Relaxed surfaces of SrCaRuScO6 (P21)

Miller indices refer to the conventional cell with roughly a = 5.6 Å, b = 5.6 Å, c = 7.9 Å, beta = 90.1°. A slab's termination, or an adsorbate's site, needn't be the most stable one. Unless it was free, the lattice is the bulk crystal's, which may come from another functional.

A (001) slab (4 Ca, 24 O, 4 Ru, 4 Sc and 4 Sr atoms), relaxed in r2SCAN with the first 17 atoms held:
40
Lattice="5.5447 0 0 0 5.6122 0 0 0 29.608" pbc="T T F"
O 4.474 2.749 11.772
O 2.576 1.659 13.44
O 3.005 4.376 13.426
Ru 4.115 2.806 13.707
Sc 1.355 5.605 13.697
O 5.24 1.229 14.027
O 0.137 3.943 14.023
Ca 1.317 2.553 15.636
O 3.671 2.94 15.58
Ca 4.167 5.359 15.637
O 1.814 0.134 15.692
O 5.347 1.137 17.25
O 0.244 4.035 17.245
Ru 1.37 0 17.565
Sc 4.13 2.799 17.575
O 2.48 1.57 17.847
O 2.909 4.465 17.833
O 3.703 3.032 7.692
O 1.761 0.155 7.777
Ca 1.541 2.529 7.987
Ca 4.014 5.28 7.992
O 5.327 1.085 9.368
O 0.299 3.994 9.369
Sc 4.171 2.766 9.623
Ru 1.374 5.595 9.652
O 2.473 1.595 9.926
O 2.952 4.493 9.937
O 1.039 5.555 11.615
Sr 4.099 0.187 11.723
Sr 1.412 2.99 11.714
O 1.047 5.577 19.523
O 4.409 2.834 19.613
Sr 4.084 0.088 19.695
Sr 1.397 2.913 19.687
O 2.756 1.517 21.349
O 2.79 4.223 21.372
Sc 1.325 0.057 21.53
Ru 4.16 2.86 21.451
O 5.429 1.488 21.696
O 5.454 4.192 21.721

A (100) slab (4 Ca, 24 O, 4 Ru, 4 Sc and 4 Sr atoms), relaxed in r2SCAN:
40
Lattice="5.6122 0 0 0 7.8805 0 0 0 26.1449" pbc="T T F"
O 4.468 2.048 7.997
O 4.747 5.802 7.975
O 2.466 3.847 8.48
Sr 0.083 7.853 8.804
Ca 0.101 3.959 8.853
Sc 3.087 5.813 8.867
O 2.815 0.061 9.013
Ru 2.921 2.063 8.974
O 1.122 2.081 9.932
O 1.161 5.678 10.162
O 3.755 2.299 10.611
O 3.968 5.527 10.645
O 5.452 7.781 11.317
Sr 2.881 7.835 11.641
Sc 0.011 1.944 11.661
Ru 5.601 5.87 11.684
Ca 2.533 4.005 11.765
O 0.135 3.964 12.055
O 1.534 6.13 12.837
O 1.627 1.738 12.883
O 4.34 1.708 13.308
O 4.433 6.099 13.261
O 2.941 3.873 14.09
Ca 5.339 3.832 14.38
Sr 0.075 0.002 14.503
Ru 2.795 1.967 14.461
Sc 2.817 5.893 14.484
O 2.646 0.056 14.828
O 1.162 2.31 15.499
O 0.949 5.538 15.533
O 3.967 2.159 15.983
O 3.928 5.756 16.213
O 0.009 7.776 17.132
Ru 0.115 5.775 17.171
Sc 0.281 2.024 17.278
Ca 2.907 3.879 17.292
Sr 2.889 7.865 17.34
O 5.272 3.99 17.665
O 1.662 5.79 18.148
O 1.941 2.035 18.17

A (001) slab (4 Ca, 24 O, 4 Ru, 4 Sc and 4 Sr atoms), relaxed in r2SCAN with the first 17 atoms held:
40
Lattice="5.5447 0 0 0 5.6122 0 0 0 29.5071" pbc="T T F"
Ca 1.317 2.553 11.715
Ca 4.167 5.359 11.716
O 1.814 0.134 11.772
O 5.347 1.137 13.329
O 0.244 4.035 13.325
Ru 1.37 0 13.645
Sc 4.13 2.799 13.655
O 2.48 1.57 13.927
O 2.909 4.465 13.912
O 1.011 5.555 15.58
Sr 4.076 0.18 15.658
O 4.453 2.749 15.732
Sr 1.389 2.986 15.654
O 2.555 1.659 17.4
O 2.985 4.376 17.385
Ru 4.094 2.806 17.667
Sc 1.335 5.605 17.657
O 1.083 5.526 7.703
O 4.374 2.742 7.817
Sr 4.19 0.186 7.897
Sr 1.304 3.008 7.902
O 2.524 1.714 9.54
O 3.048 4.421 9.526
Sc 1.364 0.01 9.718
Ru 4.103 2.815 9.758
O 5.193 1.188 10.038
O 0.179 3.896 10.036
O 3.699 2.942 11.653
O 5.226 1.233 17.992
O 0.114 3.953 18.007
O 1.866 0.134 19.629
O 3.644 2.917 19.565
Ca 1.271 2.604 19.708
Ca 4.217 5.373 19.686
O 5.417 1.219 21.149
O 0.132 4.127 21.17
Ru 1.423 5.595 21.41
Sc 4.077 2.741 21.495
O 2.478 1.501 21.809
O 2.811 4.41 21.779

A (110) slab (6 Ca, 36 O, 6 Ru, 6 Sc and 6 Sr atoms), relaxed in r2SCAN with the first 20 atoms held:
60
Lattice="7.8805 0 0 -0.0142 7.8892 0 0 0 25.7382" pbc="T T F"
O 2.304 6.724 11.644
O 7.788 0.684 11.686
O 3.861 4.406 11.733
O 5.526 6.87 11.662
Sc 1.984 0.88 11.955
Ru 5.852 0.892 11.978
Ru 1.986 4.81 11.952
Sc 5.854 4.833 11.964
O 0.05 5.1 12.163
O 6.115 2.79 12.267
O 1.708 2.913 12.266
O 3.977 1.105 12.385
Ca 3.908 6.925 13.731
Ca 3.916 3.035 13.787
O 6.13 0.555 13.872
O 2.298 5.103 13.866
O 1.723 0.552 13.995
Sr 7.858 2.669 14.033
O 5.52 5.119 14.013
Sr 7.846 6.674 14.094
O 3.862 0.808 7.842
O 2.024 2.798 7.824
O 5.808 2.976 7.843
O 7.77 4.886 7.808
Sc 5.895 0.932 8.078
Sc 1.931 4.841 8.056
Ru 5.926 4.834 8.14
Ru 2.008 0.943 8.155
O 0.07 0.93 8.306
O 3.98 4.908 8.327
O 5.891 6.771 8.322
O 1.951 6.895 8.332
Ca 3.943 2.986 9.699
Ca 3.931 6.907 9.729
O 2.307 1.239 9.961
O 5.564 1.226 10.043
Sr 7.868 2.755 10.043
O 1.718 4.558 10.017
O 6.139 4.569 9.952
Sr -0.01 6.711 9.954
O 3.861 0.428 15.638
O 2.327 2.736 15.636
O 5.506 2.883 15.636
O 7.769 4.556 15.674
Ru 1.98 0.827 15.912
Sc 5.884 0.85 15.953
Sc 1.977 4.77 16.007
Ru 5.834 4.784 15.969
O 0.055 1.137 16.107
O 6.122 6.688 16.232
O 1.674 6.816 16.214
O 3.97 5.03 16.384
Ca 3.959 2.793 17.525
Ca 3.922 7.097 17.535
O 2.277 1.044 17.815
O 5.472 1.044 17.914
Sr 0.002 2.765 17.886
O 6.127 4.493 17.861
Sr 7.861 6.419 17.888
O 1.597 4.553 17.98

A (010) slab (4 Ca, 24 O, 4 Ru, 4 Sc and 4 Sr atoms), relaxed in r2SCAN with the first 16 atoms held:
40
Lattice="5.5447 0 0 0.0201 7.8805 0 0 0 26.2825" pbc="T T F"
Ca 4.208 3.94 11.488
O 1.051 0.076 11.684
Ru 1.41 2.011 11.742
Sc 1.395 5.879 11.734
O 1.854 3.884 11.875
Sr 4.136 7.878 11.921
O 5.388 2.327 12.879
O 5.28 5.549 12.97
O 2.52 1.729 13.312
O 2.616 6.136 13.401
Ca 1.357 3.941 14.294
Sc 4.17 2.001 14.54
Ru 4.155 5.869 14.548
O 4.514 7.805 14.49
Sr 1.429 0.002 14.727
O 3.711 3.996 14.682
O 2.3 2.011 7.958
O 2.567 5.957 7.961
O 4.456 7.8 8.805
Sc 3.955 1.953 8.877
Ca 1.556 3.914 8.889
Sr 1.382 0.052 9.035
O 3.994 4.004 9.021
Ru 4.068 5.924 9.005
O 0.302 5.675 9.962
O 0.307 2.286 10.164
O 3.005 1.783 10.633
O 3.17 6.047 10.615
O 0.419 2.28 15.63
O 0.244 5.553 15.599
O 3.073 6.144 16.124
O 3.049 1.798 16.295
Ca 4.112 4.006 17.137
Ru 1.29 2.065 17.261
O 1.204 0.092 17.355
Sc 1.164 5.822 17.369
Sr 4.178 0.003 17.609
O 1.841 3.868 17.559
O 5.308 2.215 18.255
O 5.058 5.734 18.27

A (112) slab (8 Ca, 48 O, 8 Ru, 8 Sc and 8 Sr atoms), relaxed in r2SCAN with the first 32 atoms held:
80
Lattice="7.8892 0 0 -0.0813 11.1606 0 0 0 26.2968" pbc="T T F"
O 0.948 9.019 11.288
Ca 0.89 6.412 11.608
Ca 4.78 6.374 11.648
Sc 2.985 9.036 11.731
Ru 6.927 9.019 11.734
Sr 1.242 0.62 11.823
O 1.001 3.094 11.796
Sc 3.035 3.506 11.769
Ru 6.994 3.515 11.773
O 5.08 3.96 11.782
Sr 5.126 0.574 11.863
O 5.029 9.003 12.127
O 7.401 4.995 12.943
O 2.698 7.352 12.944
O 7.138 10.595 12.896
O 3.362 1.88 13.027
O 6.701 2.383 13.348
O 7.264 7.877 13.27
O 2.722 10.364 13.339
O 2.813 4.613 13.482
O 4.94 6.226 14.073
Ca 0.883 3.581 14.433
Ca 4.883 3.619 14.393
Ru 3.03 6.226 14.519
Sc 6.978 6.243 14.516
O 4.994 0.301 14.581
Ru 3.097 0.722 14.558
Sc 7.027 0.713 14.554
O 1.184 1.166 14.567
Sr 1.148 8.942 14.648
Sr 5.153 8.988 14.608
O 1.132 6.21 14.912
O 7.04 2.487 7.928
O 2.857 4.715 7.961
O 2.839 10.071 8.025
O 6.823 8.255 8.068
O 4.919 0.556 8.634
Sc 6.949 0.891 8.934
Sr 5.099 3.486 8.94
Sc 6.908 6.564 8.943
Ca 0.867 9.114 8.942
Ca 4.952 9.194 8.88
Ru 3.062 0.459 9.007
Sr 1.074 3.375 9.007
O 4.933 6.001 8.959
O 1.136 6.658 8.989
O 1.111 0.562 9.115
Ru 3 6.163 9.059
O 3.161 2.26 9.982
O 3.366 7.881 10.044
O 7.24 4.665 10.205
O 6.632 10.178 10.2
O 6.714 1.96 10.622
O 3.179 10.766 10.628
O 2.774 5.283 10.687
O 6.718 7.371 10.748
O 3.524 2.251 15.633
O 6.731 4.45 15.603
O 3.212 7.836 15.626
O 7.198 10.154 15.664
O 3.349 5.103 16.086
O 2.74 10.726 16.093
O 6.757 7.492 16.237
O 6.851 1.759 16.375
O 1.035 3.428 16.985
Ca 4.879 0.699 17.209
Ca 1.09 0.785 17.182
Ru 6.967 3.562 17.227
Sc 3.09 3.204 17.306
Ru 6.999 9.288 17.285
O 5.054 9.443 17.333
Sr 1.184 6.251 17.391
O 0.971 8.845 17.395
Sc 3.076 8.849 17.393
Sr 5.07 6.163 17.521
O 5.131 3.463 17.685
O 2.961 1.526 18.186
O 7.176 5.023 18.324
O 7.149 10.765 18.314
O 3.157 7.248 18.389

A (11-2) slab (8 Ca, 48 O, 8 Ru, 8 Sc and 8 Sr atoms), relaxed in r2SCAN with the first 32 atoms held:
80
Lattice="7.8892 0 0 0.1096 11.1403 0 0 0 26.3495" pbc="T T F"
O 5.162 10.48 11.316
Ca 0.855 1.991 11.692
Ca 4.854 1.951 11.653
O 1.015 4.416 11.837
Sc 3.052 4.859 11.82
Ru 6.994 4.862 11.837
Sc 3.116 10.467 11.77
Ru 7.075 10.472 11.76
O 5.096 5.255 11.852
Sr 5.22 7.736 11.865
Sr 1.215 7.776 11.911
O 1.083 10.494 12.182
O 6.673 0.907 12.891
O 7.331 6.4 12.977
O 3.308 8.81 13.05
O 3.476 3.287 13.069
O 6.782 9.254 13.28
O 3.334 0.587 13.394
O 6.777 3.827 13.451
O 2.766 6.074 13.503
O 1.155 2.128 14.106
Ca 0.957 4.739 14.443
Ca 4.847 4.779 14.482
Ru 3.068 2.119 14.55
Sc 6.999 2.115 14.56
O 5.007 7.204 14.627
Sc 7.045 7.647 14.61
Ru 3.097 7.65 14.627
O 1.199 8.043 14.642
Sr 1.323 10.524 14.655
Sr 5.207 10.564 14.701
O 4.966 2.142 14.972
O 3.146 6.093 7.941
O 6.911 3.911 8.038
O 2.841 0.347 8.116
O 6.919 9.66 8.083
O 1.162 7.723 8.663
Sr 1.097 4.859 8.936
Sc 7.023 7.968 8.949
Ca 1.026 10.355 8.937
O 1.133 2.283 8.973
Sc 6.911 2.289 9.002
Ru 3.02 7.543 9.037
Ca 4.975 10.411 8.957
O 4.929 1.666 9.1
Ru 2.986 1.887 9.117
Sr 5.115 5.024 9.1
O 4.97 7.73 9.128
O 3.249 3.677 10.021
O 2.875 9.315 10.035
O 7.361 0.492 10.271
O 7.182 6.024 10.25
O 2.906 6.567 10.609
O 7.303 8.886 10.689
O 2.8 1.138 10.797
O 6.689 3.237 10.782
O 2.779 3.742 15.606
O 7.411 5.953 15.686
O 3.407 9.231 15.695
O 7.162 0.416 15.784
O 2.776 0.932 16.078
O 2.884 6.571 16.202
O 7.227 3.297 16.342
O 6.808 8.836 16.329
O 5.128 5.006 17.06
Ca 4.957 7.504 17.19
Ru 7.09 5.102 17.278
Sc 3.065 4.706 17.357
Ca 1.13 7.649 17.365
O 1.079 10.124 17.431
Ru 7.094 10.561 17.351
Sr 5.131 2.118 17.471
Sr 1.176 2.163 17.542
Sc 3.175 10.096 17.479
O 5.16 10.704 17.453
O 1.031 4.95 17.754
O 6.922 6.648 18.249
O 3.179 8.407 18.296
O 3.206 3.105 18.371
O 7.152 0.847 18.484

A (001) slab (8 Ca, 48 O, 8 Ru, 8 Sc and 8 Sr atoms), relaxed in r2SCAN:
80
Lattice="5.6122 0 0 0 11.0894 0 0 0 31.2727" pbc="T T F"
O 3.076 7.429 7.674
O 0.181 9.339 7.783
Ca 5.314 7.126 8.021
Ca 2.592 9.542 8.071
O 1.101 5.657 9.317
O 1.3 0.099 9.438
O 4.167 5.341 9.435
O 4.033 10.886 9.381
Sc 2.768 6.845 9.51
Ru 0.006 9.769 9.605
Sc 2.834 1.403 9.814
Ru 0.002 4.19 9.851
O 4.416 8.229 9.909
O 1.525 8.499 9.907
O 4.381 2.727 10.017
O 1.47 2.961 9.973
Sr 2.963 9.626 11.636
O 5.558 10.037 11.626
Sr 0.152 1.395 11.666
Sr 2.937 4.163 11.686
O 0.008 4.574 11.659
Sr 0.163 7.095 11.661
O 2.76 1.058 11.771
O 2.731 6.619 11.763
O 4.363 2.555 13.389
O 1.643 2.962 13.424
O 4.362 8.088 13.427
O 1.647 8.512 13.435
Ru 2.803 1.44 13.721
Ru 2.792 6.968 13.675
Sc 5.595 9.745 13.673
Sc 5.591 4.174 13.763
O 1.235 0.304 14.041
O 3.932 5.4 14.014
O 1.221 5.841 14.029
O 3.952 10.973 14.036
O 2.941 1.888 15.577
Ca 5.35 6.919 15.612
O 2.932 7.429 15.57
Ca 2.551 9.785 15.608
Ca 5.357 1.365 15.665
O 0.127 3.72 15.703
Ca 2.544 4.231 15.661
O 0.134 9.262 15.695
O 1.146 0.177 17.237
O 4.027 5.309 17.244
O 4.042 10.846 17.232
O 1.126 5.75 17.259
Sc 2.784 6.975 17.51
Sc 2.789 1.404 17.6
Ru 5.598 4.181 17.598
Ru 5.609 9.71 17.552
O 4.453 2.637 17.838
O 1.556 3.061 17.846
O 4.449 8.188 17.848
O 1.557 8.594 17.883
O 5.538 4.531 19.51
O 5.567 10.091 19.501
O 2.752 1.113 19.646
Sr 0.157 1.523 19.636
Sr 2.97 4.054 19.611
O 2.815 6.576 19.614
Sr 0.131 6.987 19.587
Sr 2.958 9.754 19.607
O 4.276 8.188 21.3
O 1.575 8.422 21.256
O 4.331 2.65 21.365
O 1.61 2.921 21.364
Ru 2.808 6.96 21.422
Sc 0.027 9.747 21.458
Ru 2.812 1.381 21.667
Sc 5.574 4.305 21.763
O 1.362 5.809 21.84
O 4.106 11.05 21.834
O 1.227 0.263 21.891
O 3.907 5.493 21.955
Ca 5.397 1.608 23.202
Ca 2.507 4.024 23.252
O 2.988 1.811 23.49
O 0.269 3.72 23.599
